Relaxed structures: Ni2AlGe3

In Ni2AlGe3, a fraction x of the Ge atoms was replaced by Si. Every composition used one cell of 12 atoms with 6 of these sites, and the atoms and the lattice relaxed.

Ni2AlGe3 (C2221), relaxed in PBEsol:
{"group": "C222_1", "cell": {"a": 5.65, "b": 10.703, "c": 5.649}, "sites": [["Al", "4a", 0.2489, 0, 0.5], ["Ge", "4a", 0.2496, 0, 0], ["Ge", "8c", 0.1559, 0.2538, 0.0937], ["Ni", "4b", 0, 0.1331, 0.75], ["Ni", "4b", 0, 0.3664, 0.75]]}

Ni2AlGe3 (C2221), relaxed in HSE06:
{"group": "C222_1", "cell": {"a": 5.651, "b": 10.686, "c": 5.654}, "sites": [["Al", "4a", 0.2497, 0, 0], ["Ge", "4a", 0.248, 0, 0.5], ["Ge", "8c", 0.1556, 0.2532, 0.5934], ["Ni", "4b", 0, 0.1326, 0.25], ["Ni", "4b", 0, 0.3676, 0.25]]}

Ni2AlSiGe2 (P1), relaxed in PBEsol:
12
Lattice="2.7944 -5.275 -0.0001 2.7985 5.2772 -0.0066 -0.0067 -0.0034 5.5922" pbc="T T T"
Ge 1.922 2.611 0.511
Ni 2.815 -3.877 1.405
Ni 2.766 -1.401 1.397
Ge 3.667 2.625 2.259
Si 1.397 0.008 2.787
Al 4.205 -0.012 2.782
Ge 3.61 -2.627 3.376
Ni 2.79 1.401 4.166
Ni 2.846 3.874 4.164
Si 1.882 -2.615 5.113
Al 1.401 -0.012 5.576
Ge 4.208 0.013 5.571

Ni2AlSiGe2 (P1), relaxed in HSE06:
12
Lattice="2.795 -5.2681 -0.0041 2.7992 5.2703 -0.0023 -0.0064 0.0009 5.5936" pbc="T T T"
Ge 1.925 2.613 0.514
Ni 2.814 -3.873 1.398
Ni 2.767 -1.387 1.394
Ge 3.669 2.634 2.267
Si 1.388 0.011 2.788
Al 4.201 -0.009 2.783
Ge 3.613 -2.63 3.369
Ni 2.793 1.394 4.172
Ni 2.846 3.876 4.172
Si 1.887 -2.615 5.109
Al 1.403 -0.009 5.577
Ge 4.216 0.017 5.574

Ni2AlSi2Ge (P21), relaxed in PBEsol:
{"group": "P2_1", "cell": {"a": 5.537, "b": 5.531, "c": 5.894, "beta": 117.97}, "sites": [["Al", "2a", 0.25, 0.0048, 0], ["Ge", "2a", 0.3967, 0.3964, 0.5], ["Ni", "2a", 0.1282, 0.7539, 0.2651], ["Ni", "2a", 0.3631, 0.754, 0.7355], ["Si", "2a", 0.0845, 0.0863, 0.4977], ["Si", "2a", 0.2468, 0.5045, 0.9985]]}

Ni2AlSi2Ge (P21), relaxed in HSE06:
{"group": "P2_1", "cell": {"a": 5.535, "b": 5.53, "c": 5.894, "beta": 117.97}, "sites": [["Al", "2a", 0.2505, 0.0046, 0.9996], ["Ge", "2a", 0.3962, 0.3971, 0.4987], ["Ni", "2a", 0.1279, 0.754, 0.2646], ["Ni", "2a", 0.363, 0.7536, 0.7365], ["Si", "2a", 0.0843, 0.0866, 0.496], ["Si", "2a", 0.2456, 0.5041, 0.9988]]}

Ni4Al2Si5Ge (P1), relaxed in PBEsol:
12
Lattice="2.7466 -5.1916 -0.007 2.7484 5.1926 -0.006 -0.013 0.0005 5.5002" pbc="T T T"
Ge 1.945 2.597 0.564
Ni 2.722 -3.805 1.368
Ni 2.72 -1.383 1.368
Si 3.651 2.609 2.28
Si 1.34 0.007 2.738
Al 4.1 -0.005 2.729
Si 3.579 -2.605 3.265
Ni 2.736 1.386 4.095
Ni 2.738 3.805 4.097
Si 1.892 -2.606 4.966
Al 1.349 -0.006 5.48
Si 4.109 0.015 5.474

Ni4Al2Si5Ge (P1), relaxed in HSE06:
12
Lattice="2.7453 -5.1889 -0.0063 2.7467 5.1897 -0.0054 -0.0117 0.0005 5.4977" pbc="T T T"
Ge 1.942 2.602 0.559
Ni 2.721 -3.805 1.369
Ni 2.717 -1.377 1.37
Si 3.644 2.615 2.278
Si 1.335 0.008 2.738
Al 4.095 -0.006 2.73
Si 3.576 -2.612 3.264
Ni 2.737 1.381 4.095
Ni 2.738 3.807 4.095
Si 1.894 -2.613 4.964
Al 1.354 -0.008 5.478
Si 4.116 0.015 5.473

Ni2AlSi3 (C2221), relaxed in PBEsol:
{"group": "C222_1", "cell": {"a": 5.457, "b": 10.356, "c": 5.465}, "sites": [["Al", "4a", 0.2495, 0.5, 0.5], ["Ni", "4b", 0, 0.1345, 0.25], ["Ni", "4b", 0, 0.3657, 0.25], ["Si", "4a", 0.2474, 0, 0.5], ["Si", "8c", 0.1539, 0.249, 0.595]]}

Ni2AlSi3 (C2221), relaxed in HSE06:
{"group": "C222_1", "cell": {"a": 5.453, "b": 10.349, "c": 5.461}, "sites": [["Al", "4a", 0.2489, 0.5, 0.5], ["Ni", "4b", 0, 0.1343, 0.25], ["Ni", "4b", 0, 0.3662, 0.25], ["Si", "4a", 0.2463, 0, 0.5], ["Si", "8c", 0.1537, 0.2483, 0.5949]]}
